Relaxed structures: Pnma LaScO3(100) on P42/mnm SnO2(100)

1 cell of LaScO3(100) on 3 of SnO2(100), with [001] along [01-1]; the film is strained by +2.4% and −2.7% in the plane and +0.2% along its normal. The learned potential PET-MAD placed the film on the substrate, for up to three pairs of terminations. DFT then relaxed up to 6 Å on each side of the interface, with the rest of the substrate held and the rest of the film rigid, and the same atoms of each slab alone.

The interface (14 La, 90 O, 14 Sc and 24 Sn atoms), relaxed in r2SCAN+rVV10:
142
Lattice="3.2048 4.7519 0 -6.4097 4.7519 0 0 0 51.84" pbc="T T F"
O -0.001 1.725 6.537
O -3.206 6.477 6.537
O -0.001 6.477 6.537
Sn -1.603 2.321 7.572
Sn -4.808 7.073 7.572
Sn -1.603 7.073 7.572
O -3.205 3.425 8.431
O 0 3.425 8.431
O -3.205 8.177 8.431
O -4.809 5.725 9.089
O -1.604 5.725 9.089
O 1.601 5.725 9.089
Sn -0.001 0.005 9.973
Sn -3.206 4.757 9.973
Sn -0.001 4.757 9.973
O -4.809 3.822 10.881
O -1.604 3.822 10.881
O 1.601 3.822 10.881
O 0 1.451 11.433
O -3.205 6.203 11.433
O 0 6.203 11.433
Sn -1.602 2.376 12.345
Sn 1.602 2.376 12.345
Sn -1.602 7.128 12.345
O -3.205 3.299 13.269
O 0 3.3 13.269
O -3.205 8.052 13.269
O -4.807 5.676 13.798
O -1.602 5.676 13.798
O 1.602 5.676 13.798
Sn 0 0 14.721
Sn -3.205 4.752 14.721
Sn 0 4.752 14.721
O -4.807 3.828 15.645
O -1.602 3.828 15.645
O 1.602 3.828 15.645
O 0 1.452 16.174
O -3.205 6.204 16.174
O 0 6.204 16.174
Sn -1.602 2.376 17.097
Sn 1.602 2.376 17.097
Sn -1.602 7.128 17.097
O -3.205 3.299 18.021
O 0 3.3 18.021
O -3.205 8.052 18.021
O -4.807 5.676 18.55
O -1.602 5.676 18.55
O 1.602 5.676 18.55
Sn 0 0 19.473
Sn -3.205 4.752 19.473
Sn 0 4.752 19.473
O -4.813 3.811 20.367
O -1.595 3.815 20.386
O 1.601 3.844 20.396
O -3.233 6.199 20.936
O 0.001 6.175 20.925
O 0.026 1.452 20.952
Sn -1.585 2.344 21.837
Sn -1.623 7.111 21.817
Sn 1.601 2.445 21.879
O -3.2 3.295 22.632
O -3.193 8.135 22.73
O -0.024 3.327 22.829
O -1.62 5.714 23.313
O 1.586 5.731 23.384
O -4.767 5.796 23.352
Sn -3.213 4.666 24.052
Sn 0.014 0.043 24.253
Sn -0.022 4.769 24.338
O -4.746 3.778 24.973
O -1.771 3.919 25.229
O 1.641 3.889 25.296
O 0.294 1.115 25.95
O -0.224 5.99 25.932
Sc 1.444 2.532 26.962
O -3.051 6.426 27.04
Sc -1.58 4.932 27.115
La -1.621 1.46 27.334
La -5.035 3.759 27.288
O -0.283 3.4 27.593
O -2.928 3.76 28.25
O 2.212 3.949 28.469
O -5.292 5.863 28.509
O -0.783 5.806 28.813
La -3.252 6.088 29.748
O -1.336 1.846 29.848
Sc -0.03 0.27 30.018
Sc -3.238 2.583 30.021
La -0.013 3.817 30.058
O -1.958 8.1 30.108
O -2.616 4.236 31.125
O -5.145 6.073 31.229
O 2.175 4.227 31.673
O -0.357 6.102 31.655
La -4.837 3.821 32.595
O -0.38 3.293 32.656
Sc 1.56 2.577 32.849
Sc -1.646 4.953 32.85
O -2.912 6.611 33.041
La -1.659 1.333 33.1
O -2.931 3.8 34.04
O -5.458 5.678 34.024
O 1.873 3.804 34.554
O -0.655 5.68 34.572
La -3.26 6.083 35.497
O -1.31 1.857 35.553
Sc -0.042 0.199 35.744
Sc -3.247 2.577 35.746
O -1.982 8.046 35.938
La -0.028 3.823 35.999
O -2.636 4.228 36.924
O -5.163 6.103 36.94
O 2.175 4.227 37.469
O -0.357 6.102 37.451
La -4.837 3.821 38.391
O -0.38 3.293 38.451
Sc 1.56 2.577 38.644
Sc -1.646 4.953 38.646
O -2.912 6.611 38.837
La -1.659 1.333 38.895
O -2.931 3.8 39.835
O -5.458 5.678 39.82
O 1.873 3.804 40.35
O -0.655 5.68 40.367
La -3.251 6.086 41.249
O -1.326 1.841 41.425
Sc -0.053 0.168 41.558
Sc -3.272 2.56 41.551
O -1.984 8.044 41.743
La -0.005 3.853 41.821
O -2.604 4.234 42.658
O -5.152 6.146 42.658
O -0.424 6.072 43.246
O 2.174 4.178 43.278
O -0.282 3.424 44.281
La -4.919 3.746 44.268
Sc 1.537 2.361 44.364
Sc -1.828 4.858 44.377
La -1.616 1.512 44.58
O -2.941 6.562 44.706
O 0.528 0.894 45.302
O -2.871 3.399 45.31

The strained slab of Pnma LaScO3(100) alone (14 La, 42 O and 14 Sc atoms), relaxed in r2SCAN+rVV10:
70
Lattice="3.2048 4.7519 0 -6.4097 4.7519 0 0 0 33.6" pbc="T T F"
O 2.585 4.268 7.248
O -0.422 6.508 7.237
O -0.348 3.353 7.841
La -4.882 3.658 7.979
Sc 1.581 2.796 8.169
Sc -1.466 5.056 8.155
O -3.028 6.463 8.235
La -1.582 1.417 8.289
O -2.848 3.836 9.299
O -5.467 5.749 9.269
O 1.868 3.763 9.884
O -0.694 5.688 9.883
La -3.29 6.059 10.719
O -1.313 1.862 10.82
Sc -0.04 0.236 10.986
Sc -3.228 2.595 10.992
O -1.968 8.071 11.078
La -0.043 3.827 11.291
O -2.651 4.22 12.196
O -5.178 6.097 12.213
O 2.174 4.237 12.72
O -0.359 6.112 12.702
La -4.838 3.831 13.642
O -0.381 3.303 13.702
Sc 1.559 2.587 13.895
Sc -1.648 4.963 13.897
La -1.66 1.343 14.147
O -2.914 6.62 14.088
O -2.933 3.81 15.086
O -5.46 5.688 15.071
O 1.871 3.814 15.601
O -0.657 5.69 15.618
La -3.262 6.092 16.544
O -1.312 1.867 16.6
Sc -0.044 0.209 16.791
Sc -3.248 2.586 16.792
La -0.029 3.833 17.046
O -1.983 8.055 16.985
O -2.638 4.238 17.971
O -5.165 6.112 17.986
O 2.174 4.237 18.515
O -0.359 6.112 18.497
La -4.838 3.831 19.437
O -0.381 3.303 19.497
Sc 1.559 2.587 19.691
Sc -1.648 4.963 19.692
La -1.66 1.343 19.942
O -2.914 6.62 19.883
O -2.933 3.81 20.881
O -5.46 5.688 20.866
O 1.871 3.814 21.396
O -0.657 5.69 21.413
La -3.253 6.096 22.295
O -1.327 1.851 22.472
Sc -0.054 0.178 22.604
Sc -3.273 2.57 22.598
O -1.985 8.054 22.789
La -0.006 3.862 22.867
O -2.606 4.244 23.704
O -5.153 6.155 23.704
O 2.172 4.187 24.325
O -0.425 6.082 24.292
O -0.284 3.434 25.327
La -4.92 3.756 25.314
Sc 1.535 2.371 25.41
Sc -1.83 4.868 25.424
La -1.617 1.522 25.626
O -2.942 6.572 25.753
O 0.527 0.904 26.348
O -2.872 3.409 26.357
